Relaxed surfaces of YCo2B2 (I4/mmm)

Miller indices refer to the conventional cell with roughly a = 3.5 Å, c = 9.4 Å. A slab's termination, or an adsorbate's site, needn't be the most stable one. Unless it was free, the lattice is the bulk crystal's, which may come from another functional.

A (001) slab (8 B, 8 Co and 4 Y atoms), relaxed in RPBE:
20
Lattice="5.0493 0 0 0 5.0493 0 0 0 24.8111" pbc="T T F"
Y 0 0 7.967
B 2.525 0 9.146
B 0 2.525 9.146
Co 1.286 1.286 10.04
Co 3.764 1.286 10.04
Co 1.286 3.764 10.04
Co 3.764 3.764 10.04
B 0 0 10.929
B 2.525 2.525 11.039
Y 2.525 0 12.406
Y 0 2.525 12.406
B 0 0 13.772
B 2.525 2.525 13.882
Co 1.239 1.239 14.771
Co 3.81 1.239 14.771
Co 1.239 3.81 14.771
Co 3.81 3.81 14.771
B 2.525 0 15.666
B 0 2.525 15.666
Y 2.525 2.525 16.844

A (001) slab with H2O added as an adsorbate (16 B, 16 Co, 2 H, 1 O and 8 Y atoms), relaxed in RPBE with the first 22 atoms held:
43
Lattice="5.0493 5.0493 0 -5.0493 5.0493 0 0 0 24.8111" pbc="T T F"
Y 0 0 6.717
Y 0 5.049 6.717
B 0 2.525 7.896
B -2.525 5.049 7.896
B 2.525 5.049 7.896
B 0 7.574 7.896
Co -1.286 1.286 8.79
Co 1.286 1.286 8.79
Co -3.764 3.764 8.79
Co -1.286 3.764 8.79
Co 1.286 3.764 8.79
Co 3.764 3.764 8.79
Co -1.286 6.335 8.79
Co 1.286 6.335 8.79
B 0 0 9.679
B 0 5.049 9.679
B -2.525 2.525 9.789
B 2.525 2.525 9.789
Y 0 2.525 11.156
Y -2.525 5.049 11.156
Y 2.525 5.049 11.156
Y 0 7.574 11.156
B -0.001 0.002 12.525
B 0.002 5.048 12.523
B -2.523 2.524 12.637
B 2.524 2.526 12.638
Co -1.24 1.24 13.526
Co 1.24 1.239 13.517
Co -3.809 3.81 13.517
Co -1.239 3.81 13.521
Co 1.239 3.811 13.516
Co -1.239 6.289 13.511
Co 1.24 6.289 13.521
Co -1.239 8.859 13.517
B 0.008 2.525 14.403
B 2.524 5.042 14.402
B -2.524 5.052 14.406
B -0.002 7.574 14.407
Y -2.542 2.542 15.615
Y -2.491 7.543 15.646
O -1.844 6.948 17.988
H -0.88 7.093 18.117
H -1.972 5.988 18.157

A (001) slab with NH3 added as an adsorbate (16 B, 16 Co, 3 H, 1 N and 8 Y atoms), relaxed in RPBE with the first 22 atoms held:
44
Lattice="5.0493 5.0493 0 -5.0493 5.0493 0 0 0 24.8111" pbc="T T F"
Y 0 0 6.717
Y 0 5.049 6.717
B 0 2.525 7.896
B -2.525 5.049 7.896
B 2.525 5.049 7.896
B 0 7.574 7.896
Co -1.286 1.286 8.79
Co 1.286 1.286 8.79
Co -3.764 3.764 8.79
Co -1.286 3.764 8.79
Co 1.286 3.764 8.79
Co 3.764 3.764 8.79
Co -1.286 6.335 8.79
Co 1.286 6.335 8.79
B 0 0 9.679
B 0 5.049 9.679
B -2.525 2.525 9.789
B 2.525 2.525 9.789
Y 0 2.525 11.156
Y -2.525 5.049 11.156
Y 2.525 5.049 11.156
Y 0 7.574 11.156
B 0 -0.001 12.524
B 0 5.049 12.524
B -2.525 2.524 12.639
B 2.525 2.524 12.639
Co -1.24 1.239 13.522
Co 1.239 1.238 13.515
Co -3.81 3.809 13.521
Co -1.239 3.809 13.521
Co 1.239 3.81 13.516
Co 3.81 3.81 13.516
Co -1.239 6.288 13.515
Co 1.24 6.288 13.522
B 0.006 2.524 14.405
B 2.525 5.042 14.405
B -2.525 5.054 14.405
B -0.006 7.573 14.405
Y -2.525 2.528 15.61
Y -2.525 7.566 15.651
N -2.525 7.405 18.234
H -2.525 6.421 18.537
H 1.703 2.788 18.675
H -1.703 7.837 18.675
